Relaxed structures from a DFT study of AlMe2Cl adsorbed on hydroxylated hexagonal La2O3(0001), with 10.0 OH per nm²

They can include metastable forms and reference structures, such as a clean host or a free molecule. Learned potentials proposed many of the starting structures, and made any amorphous part.

A slab (AlC2ClH18La36O60), relaxed in r2SCAN+rVV10 with the first 45 atoms held:
118
Lattice="11.7859 0 0 -5.893 10.2069 0 0 0 33" pbc="T T F"
O 1.963 1.134 5
O 5.891 1.134 5
O 9.82 1.134 5
O -0.001 4.536 5
O 3.927 4.536 5
O 7.856 4.536 5
O -1.966 7.938 5
O 1.963 7.938 5
O 5.891 7.938 5
La -0.001 2.267 5.603
La 3.928 2.267 5.603
La 7.856 2.267 5.603
La -1.965 5.67 5.603
La 1.963 5.67 5.603
La 5.892 5.67 5.603
La -3.93 9.072 5.603
La -0.001 9.072 5.603
La 3.928 9.072 5.603
O 3.926 0 7.106
O 7.855 0 7.106
O 11.784 0 7.106
O 1.962 3.402 7.106
O 5.891 3.402 7.106
O 9.82 3.402 7.106
O -0.002 6.805 7.106
O 3.926 6.805 7.106
O 7.855 6.805 7.106
La 1.96 1.131 8.585
La 5.888 1.131 8.585
La 9.817 1.131 8.585
La -0.005 4.533 8.585
La 3.924 4.533 8.585
La 7.853 4.533 8.585
La -1.969 7.936 8.585
La 1.96 7.936 8.585
La 5.888 7.936 8.585
O -0.004 2.265 9.241
O 3.924 2.265 9.241
O 7.853 2.265 9.241
O -1.968 5.668 9.241
O 1.96 5.668 9.241
O 5.889 5.668 9.241
O -3.933 9.07 9.241
O -0.004 9.07 9.241
O 3.924 9.07 9.241
O 5.887 1.046 11.029
O 1.894 1.167 11.037
O 9.881 1.169 11.043
O 5.886 7.929 10.953
O 3.98 4.57 11.091
O 7.786 4.57 11.084
O -1.922 7.894 11.124
O 1.927 7.909 11.131
O 0 4.556 11.266
La 3.904 2.222 11.673
La 7.87 2.227 11.686
La -2.057 5.634 11.742
La 2.049 5.646 11.744
La 5.886 5.78 11.726
La -3.985 9.091 11.745
La -0.006 9.068 11.664
La -0.006 2.232 11.816
La 3.994 9.102 11.754
O 5.869 2.815 13.192
O 5.948 9.864 13.171
O 2.498 3.214 13.325
O 9.25 3.257 13.319
O -4.042 7.19 13.308
O 4.041 7.229 13.294
O 3.66 0.214 13.427
O 8.112 0.274 13.48
H 5.884 3.688 13.669
O 0.016 8.712 14.037
O -1.675 5.885 14.1
O 1.717 5.852 14.117
O 5.874 5.201 14.232
O -0.035 2.332 14.358
La 5.888 0.833 14.691
La 5.887 7.803 14.729
La 2.013 1.361 14.783
La 3.694 4.643 14.838
La 8.084 4.706 14.814
La 9.697 1.434 14.882
La -2.048 8.02 14.913
La 2.071 7.988 14.93
La -0.002 4.634 15.116
O 4.239 2.35 15.718
O 7.462 2.425 15.725
O 4.152 9.349 15.698
O -4.233 9.41 15.831
O 3.884 6.576 16.247
O -1.924 3.767 16.324
O 7.919 6.676 16.269
O 0.043 6.872 16.262
O 1.855 3.571 16.362
O -1.254 9.717 16.52
H 4.176 2.339 16.677
H 7.61 2.325 16.673
H -4.108 9.046 16.712
H 4.183 9.338 16.662
O 1.3 9.683 16.714
H 0.305 9.541 16.803
H 9.714 3.455 17.222
H 7.957 6.55 17.221
H 3.815 6.743 17.192
H 0.007 7.112 17.192
H 1.96 3.567 17.317
H -1.656 10.141 17.281
Cl 9.476 1.21 18.13
Al 1.922 9.907 18.384
H 2.281 7.352 18.742
H 3.849 8.173 18.679
H 5.983 1.422 18.952
C 2.814 8.266 19.031
C 6.384 0.529 19.449
H -0.351 10.051 19.603
H 2.875 8.257 20.124
H 6.714 0.848 20.443

A slab (AlC2ClH18La36O60), relaxed in r2SCAN+rVV10 with the first 45 atoms held:
118
Lattice="11.7859 0 0 -5.893 10.2069 0 0 0 33" pbc="T T F"
O 1.963 1.134 5
O 5.891 1.134 5
O 9.82 1.134 5
O -0.001 4.536 5
O 3.927 4.536 5
O 7.856 4.536 5
O -1.966 7.938 5
O 1.963 7.938 5
O 5.891 7.938 5
La -0.001 2.267 5.603
La 3.928 2.267 5.603
La 7.856 2.267 5.603
La -1.965 5.67 5.603
La 1.963 5.67 5.603
La 5.892 5.67 5.603
La -3.93 9.072 5.603
La -0.001 9.072 5.603
La 3.928 9.072 5.603
O 3.926 0 7.106
O 7.855 0 7.106
O 11.784 0 7.106
O 1.962 3.402 7.106
O 5.891 3.402 7.106
O 9.82 3.402 7.106
O -0.002 6.805 7.106
O 3.926 6.805 7.106
O 7.855 6.805 7.106
La 1.96 1.131 8.585
La 5.888 1.131 8.585
La 9.817 1.131 8.585
La -0.005 4.533 8.585
La 3.924 4.533 8.585
La 7.853 4.533 8.585
La -1.969 7.936 8.585
La 1.96 7.936 8.585
La 5.888 7.936 8.585
O -0.004 2.265 9.241
O 3.924 2.265 9.241
O 7.853 2.265 9.241
O -1.968 5.668 9.241
O 1.96 5.668 9.241
O 5.889 5.668 9.241
O -3.933 9.07 9.241
O -0.004 9.07 9.241
O 3.924 9.07 9.241
O 5.899 1.042 11.012
O 1.896 1.182 11.033
O 9.88 1.173 11.035
O 5.893 7.929 10.958
O 3.998 4.577 11.081
O 7.803 4.571 11.1
O -1.945 7.897 11.137
O 1.902 7.883 11.146
O -0.012 4.554 11.263
La 3.922 2.221 11.684
La 7.868 2.217 11.676
La 2.044 5.62 11.737
La 5.894 5.78 11.726
La -4.002 9.122 11.748
La -0.018 9.071 11.667
La 3.975 9.101 11.727
La 0.005 2.225 11.824
La -2.051 5.637 11.761
O 5.921 2.767 13.198
O 5.786 9.92 13.151
O 9.266 3.202 13.335
O 2.58 3.261 13.332
O 4.016 7.178 13.304
O -4.042 7.304 13.333
O 8.138 0.13 13.435
O 3.659 0.266 13.4
H 5.897 3.633 13.675
O -0.053 8.671 14.037
O 1.638 5.876 14.114
O 5.933 5.198 14.219
O -1.752 5.814 14.163
O 0.083 2.386 14.371
La 5.863 0.786 14.753
La 9.837 1.351 14.751
La 3.71 4.73 14.804
La 5.878 7.812 14.752
La 2.1 8.032 14.779
La 2.174 1.436 14.899
La 8.082 4.583 14.887
La -2.138 8.007 14.897
La -0.006 4.645 15.18
O 7.622 2.216 15.713
O 4.394 2.55 15.689
O 4.082 9.361 15.744
O -4.471 9.491 15.785
O 7.862 6.648 16.231
O 3.85 6.643 16.262
O -1.798 10.008 16.306
O -1.857 3.61 16.398
O 1.907 3.659 16.383
O -0.136 7.008 16.371
H 4.486 2.409 16.64
H -4.003 9.378 16.619
H 7.476 2.233 16.669
H 0.432 8.727 16.693
H 4.019 9.245 16.697
O 1.089 9.467 16.683
H 4.398 0.023 17.193
H 3.793 6.731 17.217
H 7.851 6.694 17.191
H 9.712 3.389 17.307
H 2.195 3.615 17.298
H -0.175 6.888 17.327
H 9.487 1.131 17.849
Al 1.384 10.019 18.374
Cl 5.981 1.648 18.504
C 9.13 0.449 18.631
H 3.982 9.854 18.716
H -0.389 8.421 19.343
H 1.207 7.686 19.469
H 9.192 1.008 19.57
C 0.663 8.634 19.566
H 0.705 8.91 20.623

A slab (AlC2ClH18La36O60), relaxed in r2SCAN+rVV10 with the first 45 atoms held:
118
Lattice="11.7859 0 0 -5.893 10.2069 0 0 0 33" pbc="T T F"
O 1.963 1.134 5
O 5.891 1.134 5
O 9.82 1.134 5
O -0.001 4.536 5
O 3.927 4.536 5
O 7.856 4.536 5
O -1.966 7.938 5
O 1.963 7.938 5
O 5.891 7.938 5
La -0.001 2.267 5.603
La 3.928 2.267 5.603
La 7.856 2.267 5.603
La -1.965 5.67 5.603
La 1.963 5.67 5.603
La 5.892 5.67 5.603
La -3.93 9.072 5.603
La -0.001 9.072 5.603
La 3.928 9.072 5.603
O 3.926 0 7.106
O 7.855 0 7.106
O 11.784 0 7.106
O 1.962 3.402 7.106
O 5.891 3.402 7.106
O 9.82 3.402 7.106
O -0.002 6.805 7.106
O 3.926 6.805 7.106
O 7.855 6.805 7.106
La 1.96 1.131 8.585
La 5.888 1.131 8.585
La 9.817 1.131 8.585
La -0.005 4.533 8.585
La 3.924 4.533 8.585
La 7.853 4.533 8.585
La -1.969 7.936 8.585
La 1.96 7.936 8.585
La 5.888 7.936 8.585
O -0.004 2.265 9.241
O 3.924 2.265 9.241
O 7.853 2.265 9.241
O -1.968 5.668 9.241
O 1.96 5.668 9.241
O 5.889 5.668 9.241
O -3.933 9.07 9.241
O -0.004 9.07 9.241
O 3.924 9.07 9.241
O 5.888 1.045 11.029
O 1.894 1.167 11.036
O 9.881 1.169 11.043
O 5.886 7.929 10.953
O 3.98 4.57 11.091
O 7.786 4.569 11.084
O -1.922 7.894 11.124
O 1.927 7.909 11.132
O 0 4.556 11.266
La 3.904 2.222 11.672
La 7.87 2.226 11.686
La -2.057 5.634 11.742
La 2.048 5.646 11.743
La 5.886 5.78 11.726
La -3.984 9.091 11.746
La -0.007 9.068 11.664
La -0.006 2.231 11.817
La 3.994 9.102 11.754
O 5.869 2.815 13.192
O 5.95 9.864 13.171
O 2.496 3.214 13.324
O 9.25 3.256 13.319
O -4.041 7.189 13.307
O 4.042 7.228 13.293
O 3.661 0.214 13.426
O 8.114 0.272 13.482
H 5.884 3.687 13.67
O 0.016 8.713 14.037
O -1.675 5.884 14.1
O 1.717 5.852 14.116
O 5.874 5.201 14.232
O -0.035 2.33 14.359
La 5.888 0.833 14.692
La 5.888 7.801 14.729
La 2.013 1.36 14.782
La 3.694 4.642 14.836
La 8.085 4.704 14.814
La 9.697 1.433 14.883
La -2.046 8.018 14.915
La 2.072 7.988 14.929
La -0.001 4.632 15.114
O 4.238 2.35 15.716
O 7.462 2.424 15.726
O 4.153 9.349 15.699
O -4.232 9.409 15.83
O 3.886 6.575 16.244
O -1.923 3.765 16.324
O 7.92 6.674 16.269
O 0.041 6.871 16.261
O 1.856 3.572 16.362
O -1.253 9.718 16.52
H 4.172 2.341 16.675
H 7.612 2.322 16.674
H -4.107 9.047 16.713
H 4.184 9.335 16.663
O 1.303 9.678 16.718
H 0.308 9.539 16.805
H 9.715 3.456 17.223
H 7.957 6.548 17.221
H 3.816 6.744 17.188
H 0.005 7.108 17.192
H 1.959 3.568 17.317
H -1.653 10.139 17.283
Cl 9.468 1.213 18.136
Al 1.928 9.895 18.387
H 2.305 7.342 18.732
H 3.87 8.17 18.665
H 5.974 1.385 18.977
C 2.836 8.257 19.021
C 6.386 0.493 19.465
H -0.341 10.004 19.613
H 2.902 8.244 20.114
H 6.715 0.804 20.46

A slab (AlC2ClH18La36O60), relaxed in r2SCAN+rVV10 with the first 45 atoms held:
118
Lattice="11.7859 0 0 -5.893 10.2069 0 0 0 33" pbc="T T F"
O 1.963 1.134 5
O 5.891 1.134 5
O 9.82 1.134 5
O -0.001 4.536 5
O 3.927 4.536 5
O 7.856 4.536 5
O -1.966 7.938 5
O 1.963 7.938 5
O 5.891 7.938 5
La -0.001 2.267 5.603
La 3.928 2.267 5.603
La 7.856 2.267 5.603
La -1.965 5.67 5.603
La 1.963 5.67 5.603
La 5.892 5.67 5.603
La -3.93 9.072 5.603
La -0.001 9.072 5.603
La 3.928 9.072 5.603
O 3.926 0 7.106
O 7.855 0 7.106
O 11.784 0 7.106
O 1.962 3.402 7.106
O 5.891 3.402 7.106
O 9.82 3.402 7.106
O -0.002 6.805 7.106
O 3.926 6.805 7.106
O 7.855 6.805 7.106
La 1.96 1.131 8.585
La 5.888 1.131 8.585
La 9.817 1.131 8.585
La -0.005 4.533 8.585
La 3.924 4.533 8.585
La 7.853 4.533 8.585
La -1.969 7.936 8.585
La 1.96 7.936 8.585
La 5.888 7.936 8.585
O -0.004 2.265 9.241
O 3.924 2.265 9.241
O 7.853 2.265 9.241
O -1.968 5.668 9.241
O 1.96 5.668 9.241
O 5.889 5.668 9.241
O -3.933 9.07 9.241
O -0.004 9.07 9.241
O 3.924 9.07 9.241
O 5.888 1.045 11.028
O 1.894 1.167 11.037
O 9.881 1.169 11.043
O 5.886 7.93 10.953
O 3.98 4.57 11.091
O 7.786 4.569 11.084
O -1.921 7.893 11.124
O 1.928 7.909 11.132
O 0.001 4.556 11.267
La 3.904 2.222 11.672
La 7.87 2.226 11.687
La -2.057 5.633 11.742
La 2.049 5.646 11.744
La 5.886 5.78 11.725
La -3.984 9.091 11.745
La -0.006 9.068 11.664
La -0.006 2.232 11.816
La 3.994 9.102 11.754
O 5.868 2.812 13.193
O 5.951 9.864 13.172
O 2.497 3.212 13.324
O 9.249 3.257 13.32
O -4.041 7.187 13.307
O 4.042 7.23 13.293
O 3.661 0.211 13.426
O 8.113 0.273 13.482
H 5.885 3.686 13.669
O 0.018 8.711 14.037
O -1.674 5.884 14.1
O 1.719 5.85 14.117
O 5.874 5.199 14.23
O -0.036 2.331 14.358
La 5.889 0.831 14.693
La 5.888 7.801 14.729
La 2.011 1.358 14.78
La 3.695 4.639 14.838
La 8.085 4.705 14.814
La 9.696 1.434 14.883
La -2.046 8.018 14.913
La 2.074 7.987 14.93
La -0.001 4.633 15.115
O 4.237 2.345 15.717
O 7.461 2.425 15.726
O 4.153 9.349 15.7
O -4.23 9.408 15.832
O 3.891 6.574 16.242
O -1.923 3.765 16.324
O 7.92 6.674 16.269
O 0.044 6.87 16.262
O 1.855 3.569 16.362
O -1.25 9.714 16.522
H 4.17 2.336 16.677
H 7.611 2.323 16.674
H -4.107 9.042 16.712
H 4.185 9.335 16.663
O 1.304 9.68 16.717
H 0.308 9.54 16.808
H 9.714 3.457 17.223
H 7.957 6.548 17.222
H 3.824 6.744 17.187
H 0.006 7.11 17.192
H 1.958 3.564 17.317
H -1.659 10.136 17.281
Cl 9.469 1.214 18.136
Al 1.937 9.888 18.385
H 2.33 7.333 18.709
H 3.89 8.172 18.651
H 5.983 1.367 19.009
C 2.854 8.249 19.006
C 6.399 0.468 19.48
H -0.326 9.976 19.623
H 2.917 8.229 20.099
H 6.733 0.765 20.478

The free adsorbate (AlC2ClH6), relaxed in r2SCAN+rVV10:
10
AlC2ClH6
Al 0.372 0.383 -0.292
C 1.015 -1.428 -0.051
H 1.999 -1.592 -0.491
H 0.323 -2.152 -0.493
H 1.078 -1.68 1.013
C -1.343 1.06 0.306
H -1.971 0.289 0.757
H -1.901 1.508 -0.521
H -1.207 1.854 1.046
Cl 1.636 1.759 -1.274
